Relaxed structures: Hf2InN

Biaxial strain was applied to Hf2InN in the (11-20) plane. Positive strain is tensile. Indices refer to the conventional cell of the ordered crystal (P63/mmc). The atoms and the rest of the lattice relaxed, so that the only stress is the imposed one.

Hf2InN (P63/mmc), relaxed in MS-B86bl (VASP):
{"group": "P6_3/mmc", "cell": {"a": 3.224, "c": 14.78}, "sites": [["Hf", "4f", "1/3", "2/3", 0.5842], ["In", "2c", "1/3", "2/3", 0.25], ["N", "2a", 0, 0, 0]]}

Hf2InN (P63/mmc), +1% biaxial strain in the (11-20) plane, relaxed in r2SCAN (our DFT code):
{"group": "Cmcm", "cell": {"a": 3.216, "b": 5.659, "c": 14.922}, "sites": [["Hf", "8f", 0, 0.3335, 0.5842], ["In", "4c", 0, 0.3358, 0.25], ["N", "4a", 0, 0, 0]]}

Hf2InN (P63/mmc), +1% biaxial strain in the (11-20) plane, relaxed in PBEsol (our DFT code):
{"group": "Cmcm", "cell": {"a": 3.193, "b": 5.62, "c": 14.832}, "sites": [["Hf", "8f", 0, 0.3331, 0.584], ["In", "4c", 0, 0.3362, 0.25], ["N", "4a", 0, 0, 0]]}

Hf2InN (P63/mmc), +1% biaxial strain in the (11-20) plane, relaxed in MS-B86bl (VASP):
{"group": "Cmcm", "cell": {"a": 3.204, "b": 5.639, "c": 14.928}, "sites": [["Hf", "8f", 0, 0.3329, 0.5838], ["In", "4c", 0, 0.34, 0.25], ["N", "4a", 0, 0, 0]]}

Hf2InN (P63/mmc), +1% biaxial strain in the (11-20) plane, relaxed in HSE06 (our DFT code):
{"group": "Cmcm", "cell": {"a": 3.212, "b": 5.654, "c": 14.981}, "sites": [["Hf", "8f", 0, 0.3334, 0.5837], ["In", "4c", 0, 0.3357, 0.25], ["N", "4a", 0, 0, 0]]}

Hf2InN (P63/mmc), +2% biaxial strain in the (11-20) plane, relaxed in r2SCAN (our DFT code):
{"group": "Cmcm", "cell": {"a": 3.198, "b": 5.715, "c": 15.07}, "sites": [["Hf", "8f", 0, 0.334, 0.5838], ["In", "4c", 0, 0.3375, 0.25], ["N", "4a", 0, 0, 0]]}

Hf2InN (P63/mmc), +2% biaxial strain in the (11-20) plane, relaxed in PBEsol (our DFT code):
{"group": "Cmcm", "cell": {"a": 3.175, "b": 5.676, "c": 14.979}, "sites": [["Hf", "8f", 0, 0.3331, 0.5836], ["In", "4c", 0, 0.3385, 0.25], ["N", "4a", 0, 0, 0]]}

Hf2InN (P63/mmc), +2% biaxial strain in the (11-20) plane, relaxed in MS-B86bl (VASP):
{"group": "Cmcm", "cell": {"a": 3.187, "b": 5.695, "c": 15.075}, "sites": [["Hf", "8f", 0, 0.3333, 0.5834], ["In", "4c", 0, 0.3408, 0.25], ["N", "4a", 0, 0, 0]]}

Hf2InN (P63/mmc), +2% biaxial strain in the (11-20) plane, relaxed in HSE06 (our DFT code):
{"group": "Cmcm", "cell": {"a": 3.196, "b": 5.71, "c": 15.129}, "sites": [["Hf", "8f", 0, 0.3338, 0.5833], ["In", "4c", 0, 0.3373, 0.25], ["N", "4a", 0, 0, 0]]}

Hf2InN (P63/mmc), +3% biaxial strain in the (11-20) plane, relaxed in r2SCAN (our DFT code):
{"group": "Cmcm", "cell": {"a": 3.182, "b": 5.771, "c": 15.218}, "sites": [["Hf", "8f", 0, 0.3347, 0.5833], ["In", "4c", 0, 0.3386, 0.25], ["N", "4a", 0, 0, 0]]}

Hf2InN (P63/mmc), +3% biaxial strain in the (11-20) plane, relaxed in PBEsol (our DFT code):
{"group": "Cmcm", "cell": {"a": 3.159, "b": 5.732, "c": 15.126}, "sites": [["Hf", "8f", 0, 0.3332, 0.5831], ["In", "4c", 0, 0.3401, 0.25], ["N", "4a", 0, 0, 0]]}

Hf2InN (P63/mmc), +3% biaxial strain in the (11-20) plane, relaxed in MS-B86bl (VASP):
{"group": "Cmcm", "cell": {"a": 3.171, "b": 5.751, "c": 15.223}, "sites": [["Hf", "8f", 0, 0.334, 0.5829], ["In", "4c", 0, 0.3407, 0.25], ["N", "4a", 0, 0, 0]]}

Hf2InN (P63/mmc), +3% biaxial strain in the (11-20) plane, relaxed in HSE06 (our DFT code):
{"group": "Cmcm", "cell": {"a": 3.182, "b": 5.766, "c": 15.278}, "sites": [["Hf", "8f", 0, 0.3346, 0.5828], ["In", "4c", 0, 0.3382, 0.25], ["N", "4a", 0, 0, 0]]}

Hf2InN (P63/mmc), +3% biaxial strain in the (11-20) plane, other dimensions held, relaxed in r2SCAN (our DFT code):
{"group": "Cmcm", "cell": {"a": 3.235, "b": 5.771, "c": 15.218}, "sites": [["Hf", "8f", 0, 0.3345, 0.5829], ["In", "4c", 0, 0.3364, 0.25], ["N", "4a", 0, 0, 0]]}

Hf2InN (P63/mmc), +3% biaxial strain in the (11-20) plane, other dimensions held, relaxed in PBEsol (our DFT code):
{"group": "Cmcm", "cell": {"a": 3.213, "b": 5.732, "c": 15.126}, "sites": [["Hf", "8f", 0, 0.3335, 0.5827], ["In", "4c", 0, 0.3373, 0.25], ["N", "4a", 0, 0, 0]]}

Hf2InN (P63/mmc), +3% biaxial strain in the (11-20) plane, other dimensions held, relaxed in MS-B86bl (VASP):
{"group": "Cmcm", "cell": {"a": 3.224, "b": 5.751, "c": 15.223}, "sites": [["Hf", "8f", 0, 0.3338, 0.5825], ["In", "4c", 0, 0.34, 0.25], ["N", "4a", 0, 0, 0]]}

Hf2InN (P63/mmc), +3% biaxial strain in the (11-20) plane, other dimensions held, relaxed in HSE06 (our DFT code):
{"group": "Cmcm", "cell": {"a": 3.232, "b": 5.766, "c": 15.278}, "sites": [["Hf", "8f", 0, 0.3343, 0.5824], ["In", "4c", 0, 0.3362, 0.25], ["N", "4a", 0, 0, 0]]}
